Relaxed structures from a DFT study of B on Si's site at the quadruple Shockley stacking fault (4,4) on (0001) in SiC (P63mc); 4H polytype

They can include metastable forms, forms that only their symmetry keeps from distorting, and reference structures, such as a clean host or a free molecule. Many lattices were held, and may come from another functional. Learned potentials proposed many of the starting structures, and made any amorphous part.

A periodic cell with the fault and a point defect at one site (1 B, 144 C and 143 Si atoms, charge -1), relaxed in r2SCAN:
288
Lattice="9.2277 -5.3276 0 0 10.6552 0 0 0 30.1986" pbc="T T T"
Si 4.614 -2.664 0.008
Si 7.69 -2.663 0.008
Si 0 0 0.008
Si 3.076 0 0.008
Si 6.152 0 0.008
Si 1.538 2.664 0.008
Si 4.614 2.664 0.008
Si 7.69 2.664 0.008
Si 0 5.328 0.008
Si 3.076 5.328 0.008
Si 6.152 5.328 0.008
Si 1.538 7.992 0.008
C 4.614 -2.663 1.901
C 7.69 -2.663 1.901
C 0 0 1.901
C 3.076 0 1.901
C 6.152 0 1.901
C 1.538 2.664 1.901
C 4.614 2.664 1.901
C 7.69 2.664 1.901
C 0 5.328 1.901
C 3.076 5.328 1.901
C 6.152 5.328 1.901
C 1.538 7.992 1.901
Si 6.152 -3.551 2.529
Si 1.538 -0.887 2.53
Si 4.614 -0.888 2.53
Si 7.69 -0.887 2.529
Si 0 1.776 2.529
Si 3.076 1.776 2.529
Si 6.152 1.776 2.53
Si 1.538 4.44 2.53
Si 4.614 4.44 2.53
Si 7.69 4.44 2.529
Si 0 7.104 2.529
Si 3.076 7.104 2.529
C 6.152 -3.551 4.414
C 1.538 -0.888 4.414
C 4.614 -0.888 4.414
C 7.69 -0.888 4.414
C 0 1.776 4.414
C 3.076 1.776 4.414
C 6.152 1.776 4.414
C 1.538 4.44 4.414
C 4.614 4.44 4.414
C 7.69 4.44 4.414
C 0 7.104 4.414
C 3.076 7.104 4.414
Si 7.69 -4.439 5.051
Si 3.076 -1.776 5.052
Si 6.152 -1.776 5.051
Si 1.538 0.888 5.051
Si 4.614 0.888 5.051
Si 7.69 0.888 5.051
Si 0 3.552 5.052
Si 3.076 3.552 5.051
Si 6.152 3.552 5.052
Si 1.538 6.216 5.051
Si 4.614 6.216 5.051
Si 0 8.88 5.051
C 7.69 -4.439 6.94
C 3.076 -1.776 6.941
C 6.152 -1.775 6.94
C 1.538 0.888 6.94
C 4.614 0.888 6.94
C 7.69 0.888 6.94
C 0 3.552 6.941
C 3.076 3.552 6.94
C 6.153 3.552 6.941
C 1.538 6.215 6.94
C 4.614 6.215 6.94
C 0.001 8.88 6.94
Si 6.152 -3.552 7.572
Si 1.539 -0.887 7.574
Si 4.614 -0.887 7.574
Si 7.689 -0.887 7.575
Si 0.001 1.776 7.574
Si 3.076 1.776 7.574
Si 6.152 1.776 7.574
Si 1.538 4.44 7.574
Si 4.614 4.44 7.574
Si 7.692 4.441 7.574
Si 0 7.104 7.572
Si 3.076 7.102 7.574
C 6.152 -3.552 9.453
C 1.54 -0.888 9.455
C 4.613 -0.888 9.455
C 7.687 -0.886 9.457
C 0.001 1.777 9.455
C 3.077 1.776 9.454
C 6.152 1.777 9.455
C 1.538 4.439 9.455
C 4.615 4.439 9.455
C 7.694 4.442 9.457
C 0.001 7.103 9.453
C 3.077 7.099 9.457
Si 4.614 -2.665 10.089
Si 7.69 -2.663 10.089
Si 0.006 0.003 10.097
Si 3.077 0.002 10.094
Si 6.147 0.003 10.097
Si 1.54 2.663 10.094
Si 4.613 2.663 10.094
Si 7.691 2.665 10.089
Si 0 5.328 10.089
Si 3.077 5.321 10.097
Si 6.154 5.328 10.089
Si 1.539 7.99 10.089
C 7.688 -2.662 11.968
C 0.012 0.006 11.98
C 3.077 0 11.969
C 6.141 0.006 11.98
C 9.225 0.001 11.968
C 1.539 2.663 11.969
C 4.614 2.663 11.969
C 7.693 2.665 11.968
C 3.077 5.314 11.98
C 6.156 5.328 11.968
C 1.539 7.988 11.968
C 4.614 7.988 11.968
Si 7.696 -4.439 12.601
Si 3.077 -1.774 12.599
Si 6.149 -1.772 12.601
Si 1.559 0.9 12.64
Si 4.594 0.9 12.64
Si 7.685 0.889 12.602
Si 3.077 3.528 12.64
Si 6.15 3.55 12.599
Si 0.003 3.55 12.599
Si 1.541 6.209 12.601
Si 4.613 6.209 12.601
Si 0.005 8.883 12.601
C 7.706 -4.435 14.481
C 6.14 -1.766 14.481
C 9.225 -1.775 14.477
C 1.634 0.942 14.518
C 4.519 0.942 14.518
C 7.675 0.893 14.482
C 3.076 3.441 14.517
C 6.155 3.553 14.477
C 1.541 6.199 14.481
C 4.612 6.199 14.481
C 0.013 8.889 14.481
C 3.077 8.875 14.477
Si 6.153 -3.552 15.106
Si 7.688 -0.887 15.105
Si 1.562 -0.848 15.103
Si 4.591 -0.848 15.103
Si 0.048 1.775 15.103
B 3.076 1.775 15.103
Si 6.105 1.775 15.104
Si 1.562 4.399 15.103
Si 4.591 4.398 15.103
Si 7.693 4.44 15.105
Si 0.001 7.103 15.106
Si 3.077 7.1 15.104
C 3.076 1.775 16.884
C 6.152 -3.553 16.999
C 1.541 -0.889 16.997
C 4.612 -0.889 16.997
C 7.689 -0.888 16.999
C 0.001 1.777 16.998
C 6.151 1.777 16.998
C 1.537 4.437 16.997
C 4.616 4.437 16.998
C 7.692 4.44 16.998
C 0 7.103 16.999
C 3.076 7.101 16.998
Si 7.695 -4.438 17.613
Si 3.076 -1.775 17.613
Si 6.147 -1.774 17.612
Si 1.566 0.903 17.578
Si 4.586 0.903 17.578
Si 7.685 0.89 17.613
Si 0.002 3.55 17.614
Si 3.076 3.519 17.578
Si 6.151 3.55 17.613
Si 1.538 6.209 17.612
Si 4.614 6.209 17.612
Si 0.005 8.882 17.613
C 7.691 -4.44 19.506
C 6.151 -1.777 19.506
C 1.544 0.89 19.491
C 4.608 0.89 19.491
C 7.689 0.888 19.506
C 3.076 3.544 19.491
C 0 3.551 19.508
C 6.153 3.551 19.508
C 1.538 6.213 19.506
C 4.614 6.213 19.506
C 0.002 8.879 19.507
C 3.076 8.877 19.508
Si 7.69 -2.664 20.126
Si 0.007 0.003 20.118
Si 3.076 0.003 20.119
Si 6.145 0.003 20.118
Si 1.542 2.661 20.119
Si 4.611 2.661 20.119
Si 7.69 2.664 20.126
Si -0.001 5.327 20.126
Si 3.076 5.319 20.118
Si 6.153 5.326 20.126
Si 1.539 7.99 20.126
Si 4.613 7.989 20.126
C 7.689 -2.664 22.021
C 0.002 0 22.017
C 3.076 0 22.018
C 6.15 0 22.017
C 1.539 2.663 22.018
C 4.614 2.663 22.018
C 7.69 2.663 22.021
C -0.001 5.327 22.021
C 3.076 5.324 22.017
C 6.153 5.327 22.021
C 1.538 7.99 22.021
C 4.614 7.99 22.022
Si 6.152 -3.553 22.643
Si 1.539 -0.888 22.64
Si 4.613 -0.888 22.64
Si 7.688 -0.888 22.64
Si 0.001 1.776 22.64
Si 3.076 1.775 22.64
Si 6.151 1.776 22.64
Si 1.538 4.438 22.64
Si 4.614 4.438 22.64
Si 7.692 4.44 22.64
Si 0 7.103 22.643
Si 3.076 7.101 22.64
C 6.152 -3.552 24.536
C 1.538 -0.888 24.535
C 4.613 -0.888 24.534
C 7.689 -0.888 24.534
C 0 1.776 24.535
C 3.076 1.775 24.535
C 6.152 1.776 24.535
C 1.538 4.439 24.535
C 4.614 4.439 24.535
C 7.691 4.44 24.534
C 0 7.103 24.536
C 3.076 7.102 24.535
Si 7.69 -4.44 25.163
Si 3.076 -1.777 25.163
Si 6.151 -1.776 25.163
Si 1.538 0.888 25.163
Si 4.614 0.888 25.163
Si 7.689 0.888 25.163
Si 0 3.552 25.163
Si 3.076 3.551 25.163
Si 6.152 3.552 25.163
Si 1.538 6.215 25.164
Si 4.614 6.215 25.163
Si 0 8.879 25.163
C 7.69 -4.439 27.061
C 3.076 -1.776 27.06
C 6.152 -1.776 27.06
C 1.538 0.888 27.061
C 4.614 0.888 27.061
C 7.69 0.888 27.061
C 0 3.552 27.06
C 3.076 3.552 27.06
C 6.152 3.552 27.06
C 1.538 6.215 27.061
C 4.614 6.216 27.061
C 0 8.88 27.061
Si 6.152 -3.551 27.684
Si 1.538 -0.888 27.685
Si 4.614 -0.888 27.684
Si 7.69 -0.888 27.684
Si 0 1.776 27.684
Si 3.076 1.776 27.685
Si 6.152 1.776 27.684
Si 1.538 4.439 27.684
Si 4.614 4.44 27.684
Si 7.69 4.44 27.684
Si 0 7.104 27.684
Si 3.076 7.103 27.684
C 6.152 -3.551 29.573
C 1.538 -0.888 29.574
C 4.614 -0.888 29.573
C 7.69 -0.888 29.573
C 0 1.776 29.573
C 3.076 1.776 29.574
C 6.152 1.776 29.573
C 1.538 4.44 29.573
C 4.614 4.44 29.573
C 7.69 4.44 29.573
C 0 7.104 29.573
C 3.076 7.104 29.573

A periodic cell with the fault and a point defect at one site (1 B, 144 C and 143 Si atoms, charge -1), relaxed in r2SCAN:
288
Lattice="9.2277 -5.3276 0 0 10.6552 0 0 0 30.1986" pbc="T T T"
Si 4.614 -2.664 0.004
Si 7.69 -2.664 0.004
Si 0 -0.001 0.004
Si 3.076 -0.001 0.004
Si 6.152 -0.001 0.004
Si 1.538 2.663 0.004
Si 4.614 2.663 0.004
Si 7.69 2.663 0.004
Si 0 5.327 0.004
Si 3.076 5.327 0.004
Si 6.152 5.327 0.004
Si 1.538 7.991 0.004
C 4.614 -2.665 1.899
C 7.69 -2.665 1.899
C 0 -0.001 1.899
C 3.076 -0.001 1.899
C 6.152 -0.001 1.899
C 1.538 2.663 1.899
C 4.614 2.663 1.899
C 7.69 2.663 1.899
C 0 5.327 1.899
C 3.076 5.327 1.899
C 6.152 5.327 1.899
C 1.538 7.99 1.899
Si 6.152 -3.553 2.525
Si 1.538 -0.889 2.525
Si 4.614 -0.889 2.525
Si 7.69 -0.889 2.525
Si 0 1.775 2.525
Si 3.076 1.775 2.525
Si 6.152 1.775 2.525
Si 1.538 4.439 2.525
Si 4.614 4.439 2.525
Si 7.69 4.439 2.525
Si 0 7.102 2.525
Si 3.076 7.102 2.525
C 4.614 -0.89 4.412
C 7.69 -0.889 4.412
C 0 1.774 4.412
C 3.076 1.774 4.412
C 6.152 1.774 4.412
C 1.538 4.438 4.412
C 4.614 4.438 4.412
C 7.69 4.438 4.412
C 0 7.102 4.412
C 3.076 7.102 4.412
C 6.152 7.102 4.412
C 1.538 9.766 4.411
Si 6.152 -1.778 5.047
Si 1.538 0.886 5.047
Si 4.614 0.886 5.047
Si 7.69 0.886 5.047
Si 0 3.55 5.047
Si 3.076 3.55 5.047
Si 6.152 3.55 5.047
Si 1.538 6.214 5.047
Si 4.614 6.214 5.047
Si 7.69 6.214 5.047
Si 0 8.878 5.047
Si 3.076 8.878 5.047
C 6.152 -1.778 6.938
C 1.538 0.886 6.937
C 4.614 0.886 6.938
C 7.69 0.886 6.938
C 6.152 3.55 6.938
C 0 3.55 6.938
C 3.076 3.55 6.938
C 1.538 6.214 6.938
C 4.614 6.214 6.938
C 7.69 6.214 6.938
C 0 8.877 6.938
C 3.076 8.877 6.938
Si 4.614 -0.89 7.569
Si 7.69 -0.89 7.569
Si 0 1.774 7.568
Si 3.076 1.774 7.568
Si 6.152 1.774 7.569
Si 1.538 4.438 7.569
Si 4.614 4.438 7.569
Si 7.69 4.438 7.569
Si 0 7.102 7.569
Si 3.076 7.102 7.569
Si 6.152 7.102 7.569
Si 1.538 9.766 7.568
C 4.614 -0.89 9.451
C 7.69 -0.89 9.453
C 0 1.774 9.451
C 3.076 1.774 9.451
C 6.152 1.774 9.453
C 1.538 4.438 9.451
C 4.615 4.438 9.453
C 7.69 4.438 9.451
C 0 7.101 9.452
C 3.076 7.101 9.452
C 6.152 7.102 9.452
C 1.538 9.765 9.451
Si 7.69 -2.666 10.087
Si 3.076 -0.002 10.086
Si 6.151 -0.001 10.087
Si 1.538 2.662 10.086
Si 4.614 2.662 10.087
Si 7.691 2.662 10.087
Si 0 5.325 10.087
Si 3.076 5.325 10.087
Si 6.153 5.326 10.087
Si 1.538 7.99 10.087
Si 4.613 7.99 10.087
Si 0 10.653 10.086
C 7.69 -2.665 11.968
C 0.001 -0.001 11.965
C 3.076 -0.001 11.965
C 6.151 0 11.97
C 1.538 2.662 11.965
C 4.614 2.662 11.968
C 7.692 2.663 11.97
C 0 5.324 11.97
C 3.077 5.324 11.97
C 6.154 5.327 11.97
C 1.538 7.99 11.968
C 4.612 7.991 11.97
Si 7.695 -4.44 12.607
Si 3.073 -1.774 12.607
Si 6.152 -1.777 12.602
Si 1.538 0.886 12.602
Si 4.61 0.887 12.607
Si 7.69 0.886 12.603
Si 0.002 3.546 12.607
Si 3.075 3.546 12.607
Si 6.153 3.55 12.602
Si 1.538 6.214 12.602
Si 4.614 6.214 12.603
Si 0.004 8.881 12.607
C 7.698 -4.439 14.487
C 3.071 -1.771 14.487
C 6.153 -1.778 14.48
C 1.538 0.887 14.467
C 4.606 0.888 14.487
C 7.69 0.887 14.483
C 0.003 3.543 14.487
C 3.074 3.543 14.487
C 6.151 3.55 14.48
C 1.538 6.215 14.48
C 4.614 6.214 14.483
C 0.006 8.884 14.487
Si 6.159 -3.555 15.117
Si 4.613 -0.888 15.119
Si 7.695 -0.894 15.117
Si 6.146 1.773 15.117
Si 1.538 4.437 15.119
Si 4.609 4.434 15.117
Si 7.691 4.439 15.119
Si 0.002 7.109 15.117
Si 3.075 7.109 15.117
Si 1.538 -0.861 15.155
Si 0.025 1.761 15.155
Si 3.052 1.761 15.155
C 6.168 -3.557 17.004
C 4.617 -0.89 17.004
C 7.702 -0.9 17.004
C 1.539 -0.775 17.042
C 0.099 1.718 17.041
C 2.978 1.718 17.041
C 6.137 1.771 17.004
C 1.539 4.441 17.004
C 4.603 4.427 17.004
C 7.688 4.438 17.004
C 0.005 7.119 17.003
C 3.073 7.119 17.003
Si 7.738 -4.437 17.621
Si 6.154 -1.777 17.622
Si 3.05 -1.737 17.621
B 1.539 0.887 17.635
Si 4.566 0.891 17.62
Si 7.691 0.887 17.621
Si 0.022 3.508 17.62
Si 3.055 3.508 17.62
Si 6.151 3.55 17.622
Si 1.539 6.216 17.622
Si 4.614 6.215 17.621
Si 0.028 8.918 17.621
C 1.539 0.888 19.397
C 7.692 -4.44 19.51
C 3.076 -1.775 19.51
C 6.153 -1.777 19.511
C 4.613 0.887 19.51
C 7.691 0.888 19.509
C 0.002 3.55 19.51
C 3.076 3.55 19.51
C 6.152 3.551 19.511
C 1.539 6.216 19.511
C 4.615 6.215 19.509
C 0.001 8.881 19.51
Si 4.611 -2.661 20.126
Si 7.694 -2.666 20.127
Si 0.029 0.016 20.095
Si 3.049 0.016 20.095
Si 6.148 0.001 20.126
Si 1.539 2.631 20.095
Si 4.611 2.662 20.127
Si 7.694 2.667 20.126
Si 0.002 5.322 20.126
Si 3.076 5.322 20.126
Si 6.157 5.329 20.126
Si 1.539 7.995 20.127
C 4.614 -2.664 22.021
C 7.691 -2.664 22.022
C 0.007 0.003 22.007
C 3.071 0.004 22.007
C 6.152 0.001 22.021
C 1.539 2.657 22.007
C 4.615 2.664 22.022
C 7.692 2.664 22.021
C 0.001 5.327 22.021
C 3.077 5.327 22.021
C 6.153 5.328 22.021
C 1.539 7.991 22.022
Si 6.153 -3.551 22.64
Si 1.539 -0.884 22.635
Si 4.609 -0.884 22.632
Si 7.69 -0.888 22.64
Si 0.004 1.774 22.635
Si 3.073 1.774 22.635
Si 6.153 1.777 22.64
Si 1.539 4.433 22.632
Si 4.616 4.439 22.64
Si 7.697 4.443 22.633
Si 0.002 7.103 22.64
Si 3.076 7.103 22.64
C 6.152 -3.551 24.535
C 1.539 -0.887 24.532
C 4.613 -0.887 24.531
C 7.69 -0.888 24.535
C 0.001 1.776 24.532
C 3.076 1.776 24.532
C 6.153 1.776 24.535
C 1.539 4.438 24.531
C 4.615 4.44 24.535
C 7.692 4.441 24.531
C 0.001 7.103 24.535
C 3.077 7.103 24.535
Si 7.691 -4.439 25.159
Si 3.076 -1.775 25.159
Si 6.151 -1.775 25.159
Si 1.539 0.888 25.159
Si 4.614 0.889 25.159
Si 7.691 0.888 25.161
Si 0.001 3.551 25.159
Si 3.077 3.551 25.159
Si 6.154 3.553 25.159
Si 1.539 6.214 25.159
Si 4.615 6.216 25.161
Si 0.002 8.88 25.159
C 7.69 -4.44 27.059
C 3.076 -1.776 27.059
C 6.152 -1.776 27.058
C 1.538 0.888 27.059
C 4.614 0.888 27.059
C 7.69 0.888 27.059
C 0.001 3.551 27.059
C 3.076 3.551 27.059
C 6.153 3.552 27.058
C 1.539 6.215 27.058
C 4.614 6.215 27.059
C 0.001 8.879 27.059
Si 6.152 -3.552 27.68
Si 1.539 -0.888 27.68
Si 4.614 -0.888 27.68
Si 7.69 -0.888 27.68
Si 0.001 1.776 27.68
Si 3.076 1.776 27.68
Si 6.152 1.776 27.68
Si 1.539 4.439 27.68
Si 4.614 4.439 27.68
Si 7.691 4.44 27.68
Si 0.001 7.103 27.68
Si 3.076 7.103 27.68
C 6.152 -3.552 29.571
C 1.538 -0.888 29.572
C 4.614 -0.888 29.571
C 7.69 -0.889 29.571
C 0 1.775 29.571
C 3.076 1.775 29.571
C 6.152 1.775 29.571
C 1.538 4.439 29.571
C 4.614 4.439 29.571
C 7.69 4.439 29.571
C 0 7.103 29.571
C 3.076 7.103 29.571

A periodic cell with the fault and a point defect at one site (1 B, 144 C and 143 Si atoms, charge -1), relaxed in r2SCAN:
288
Lattice="9.2277 -5.3276 0 0 10.6552 0 0 0 30.1986" pbc="T T T"
Si 4.613 -2.664 0.012
Si 7.689 -2.664 0.012
Si -0.001 0 0.012
Si 3.075 0 0.012
Si 6.151 0 0.012
Si 1.537 2.663 0.012
Si 4.613 2.663 0.012
Si 7.689 2.664 0.012
Si -0.001 5.327 0.012
Si 3.075 5.327 0.012
Si 6.151 5.327 0.012
Si 1.537 7.991 0.012
C 4.613 -2.664 1.903
C 7.689 -2.664 1.903
C 0 0 1.903
C 3.076 0 1.903
C 6.151 0 1.903
C 1.538 2.664 1.903
C 4.614 2.664 1.903
C 7.69 2.664 1.903
C 0 5.327 1.903
C 3.076 5.327 1.903
C 6.151 5.328 1.903
C 1.538 7.991 1.903
Si 6.152 -3.552 2.534
Si 1.538 -0.888 2.534
Si 4.613 -0.888 2.534
Si 7.689 -0.888 2.534
Si 0 1.776 2.534
Si 3.075 1.776 2.534
Si 6.151 1.776 2.534
Si 1.538 4.439 2.534
Si 4.614 4.439 2.534
Si 7.69 4.44 2.534
Si 0 7.103 2.534
Si 3.075 7.103 2.534
C 6.152 -3.551 4.417
C 1.538 -0.888 4.416
C 4.613 -0.888 4.416
C 7.689 -0.888 4.417
C 0 1.776 4.416
C 3.076 1.776 4.416
C 6.152 1.776 4.417
C 1.538 4.439 4.416
C 4.614 4.439 4.417
C 7.69 4.44 4.416
C 0 7.103 4.417
C 3.075 7.103 4.417
Si 7.69 -4.44 5.056
Si 3.076 -1.776 5.056
Si 6.15 -1.775 5.057
Si 1.538 0.888 5.056
Si 4.614 0.888 5.056
Si 7.69 0.888 5.055
Si 0 3.551 5.056
Si 3.076 3.551 5.056
Si 6.153 3.552 5.057
Si 1.538 6.214 5.057
Si 4.614 6.215 5.055
Si 0 8.88 5.056
C 7.69 -4.439 6.943
C 3.075 -1.776 6.943
C 6.148 -1.774 6.945
C 1.538 0.888 6.942
C 4.614 0.889 6.943
C 7.69 0.888 6.941
C -0.001 3.551 6.943
C 3.077 3.551 6.943
C 6.156 3.554 6.945
C 1.538 6.211 6.945
C 4.614 6.215 6.941
C 0.002 8.879 6.943
Si 6.152 -3.551 7.575
Si 1.538 -0.887 7.58
Si 4.608 -0.885 7.583
Si 7.689 -0.888 7.575
Si 0.002 1.775 7.58
Si 3.075 1.775 7.58
Si 6.153 1.777 7.575
Si 1.538 4.432 7.583
Si 4.615 4.439 7.575
Si 7.696 4.443 7.583
Si 0.001 7.102 7.575
Si 3.076 7.102 7.575
C 6.15 -3.55 9.454
C 1.539 -0.887 9.454
C 4.603 -0.881 9.466
C 7.687 -0.887 9.454
C 0.001 1.776 9.454
C 3.076 1.775 9.454
C 6.154 1.778 9.454
C 1.539 4.426 9.466
C 4.617 4.44 9.454
C 7.702 4.446 9.466
C 0.002 7.101 9.454
C 3.075 7.101 9.454
Si 4.611 -2.659 10.087
Si 7.693 -2.666 10.086
Si 0.022 0.012 10.126
Si 3.055 0.012 10.126
Si 6.147 0.001 10.087
Si 1.539 2.639 10.126
Si 4.612 2.662 10.086
Si 7.694 2.668 10.087
Si 0.003 5.322 10.087
Si 3.075 5.322 10.087
Si 6.158 5.328 10.087
Si 1.538 7.995 10.086
C 4.603 -2.654 11.967
C 7.689 -2.663 11.966
C 6.138 0.005 11.968
C 0.096 0.055 12.004
C 2.981 0.055 12.004
C 1.539 2.553 12.004
C 4.616 2.664 11.965
C 7.702 2.674 11.968
C 0.004 5.312 11.967
C 3.073 5.312 11.967
C 6.167 5.332 11.968
C 1.539 7.99 11.966
Si 7.738 -4.443 12.585
Si 6.151 -1.776 12.586
Si 3.056 -1.733 12.585
B 1.539 0.888 12.587
Si 4.567 0.884 12.585
Si 7.691 0.887 12.587
Si 0.028 3.512 12.585
Si 3.05 3.512 12.585
Si 6.154 3.552 12.586
Si 1.539 6.214 12.586
Si 4.614 6.215 12.587
Si 0.021 8.922 12.585
C 1.538 0.888 14.36
C 7.692 -4.439 14.474
C 3.076 -1.775 14.474
C 6.152 -1.776 14.474
C 4.614 0.888 14.474
C 7.69 0.888 14.475
C 0.001 3.55 14.473
C 3.077 3.55 14.474
C 6.153 3.552 14.474
C 1.539 6.215 14.474
C 4.615 6.215 14.475
C 0.002 8.879 14.473
Si 6.157 -3.553 15.095
Si 1.539 -0.856 15.062
Si 4.611 -0.886 15.094
Si 7.694 -0.892 15.095
Si 0.029 1.759 15.062
Si 3.048 1.759 15.062
Si 6.148 1.775 15.095
Si 1.539 4.435 15.094
Si 4.611 4.436 15.095
Si 7.694 4.441 15.094
Si 0.002 7.108 15.095
Si 3.075 7.108 15.095
C 6.153 -3.552 16.994
C 1.538 -0.882 16.98
C 4.615 -0.889 16.993
C 7.691 -0.889 16.994
C 0.006 1.772 16.98
C 3.071 1.772 16.979
C 6.152 1.775 16.994
C 1.539 4.44 16.993
C 4.614 4.439 16.994
C 7.69 4.439 16.993
C 0.001 7.104 16.994
C 3.076 7.104 16.994
Si 7.695 -4.439 17.605
Si 3.073 -1.772 17.605
Si 6.152 -1.776 17.611
Si 1.538 0.888 17.606
Si 4.609 0.889 17.605
Si 7.691 0.888 17.611
Si 0.002 3.546 17.605
Si 3.075 3.546 17.605
Si 6.153 3.552 17.611
Si 1.539 6.215 17.611
Si 4.614 6.215 17.611
Si 0.004 8.883 17.605
C 7.691 -4.44 19.503
C 3.075 -1.776 19.503
C 6.151 -1.776 19.506
C 1.538 0.887 19.504
C 4.612 0.888 19.502
C 7.69 0.887 19.506
C 0 3.55 19.503
C 3.076 3.55 19.502
C 6.152 3.551 19.506
C 1.538 6.215 19.506
C 4.614 6.215 19.506
C 0.001 8.88 19.503
Si 4.613 -2.664 20.126
Si 7.69 -2.664 20.126
Si 0.001 0 20.126
Si 3.075 0 20.126
Si 6.151 0 20.126
Si 1.538 2.662 20.126
Si 4.613 2.663 20.126
Si 7.691 2.664 20.126
Si 0 5.326 20.126
Si 3.076 5.326 20.126
Si 6.153 5.328 20.126
Si 1.538 7.991 20.126
C 7.689 -2.664 22.021
C -0.001 0 22.021
C 3.075 -0.001 22.021
C 6.15 0 22.021
C 9.227 -0.001 22.021
C 1.537 2.663 22.021
C 4.613 2.663 22.02
C 7.689 2.664 22.021
C 3.075 5.326 22.021
C 6.151 5.327 22.021
C 1.537 7.991 22.021
C 4.612 7.991 22.021
Si 6.151 -3.552 22.644
Si 4.613 -0.888 22.644
Si 7.688 -0.888 22.644
Si -0.001 1.775 22.644
Si 3.075 1.775 22.644
Si 6.151 1.776 22.644
Si 1.537 4.439 22.644
Si 4.613 4.439 22.644
Si 7.689 4.439 22.644
Si -0.001 7.103 22.644
Si 3.075 7.103 22.644
Si 1.537 9.767 22.644
C 9.227 -3.552 24.536
C 4.613 -0.888 24.536
C 7.689 -0.888 24.536
C 3.075 1.775 24.536
C 6.151 1.775 24.536
C 9.227 1.775 24.536
C 1.537 4.439 24.536
C 4.613 4.439 24.536
C 7.689 4.439 24.536
C 3.075 7.103 24.536
C 6.151 7.103 24.536
C 1.537 9.767 24.536
Si 7.689 -4.44 25.167
Si 6.151 -1.776 25.167
Si 9.227 -1.776 25.167
Si 1.537 0.887 25.167
Si 4.613 0.887 25.167
Si 7.689 0.887 25.167
Si 3.075 3.551 25.167
Si 6.151 3.551 25.167
Si 1.537 6.215 25.167
Si 4.613 6.215 25.167
Si -0.001 8.879 25.167
Si 3.075 8.879 25.167
C 7.689 -4.44 27.062
C 3.075 -1.776 27.062
C 6.151 -1.776 27.062
C 1.537 0.888 27.062
C 4.613 0.888 27.062
C 7.689 0.888 27.062
C -0.001 3.551 27.062
C 3.075 3.551 27.062
C 6.151 3.551 27.062
C 1.537 6.215 27.062
C 4.613 6.215 27.062
C -0.001 8.879 27.062
Si 6.151 -3.552 27.688
Si 1.537 -0.888 27.688
Si 4.613 -0.888 27.688
Si 7.689 -0.888 27.688
Si -0.001 1.776 27.688
Si 3.075 1.775 27.688
Si 6.151 1.776 27.688
Si 1.537 4.439 27.688
Si 4.613 4.439 27.688
Si 7.689 4.439 27.688
Si -0.001 7.103 27.688
Si 3.075 7.103 27.688
C 6.151 -3.552 29.575
C 1.537 -0.888 29.575
C 4.613 -0.888 29.575
C 7.689 -0.888 29.575
C -0.001 1.776 29.575
C 3.075 1.776 29.575
C 6.151 1.776 29.575
C 1.537 4.439 29.575
C 4.613 4.439 29.575
C 7.689 4.44 29.575
C -0.001 7.103 29.575
C 3.075 7.103 29.575
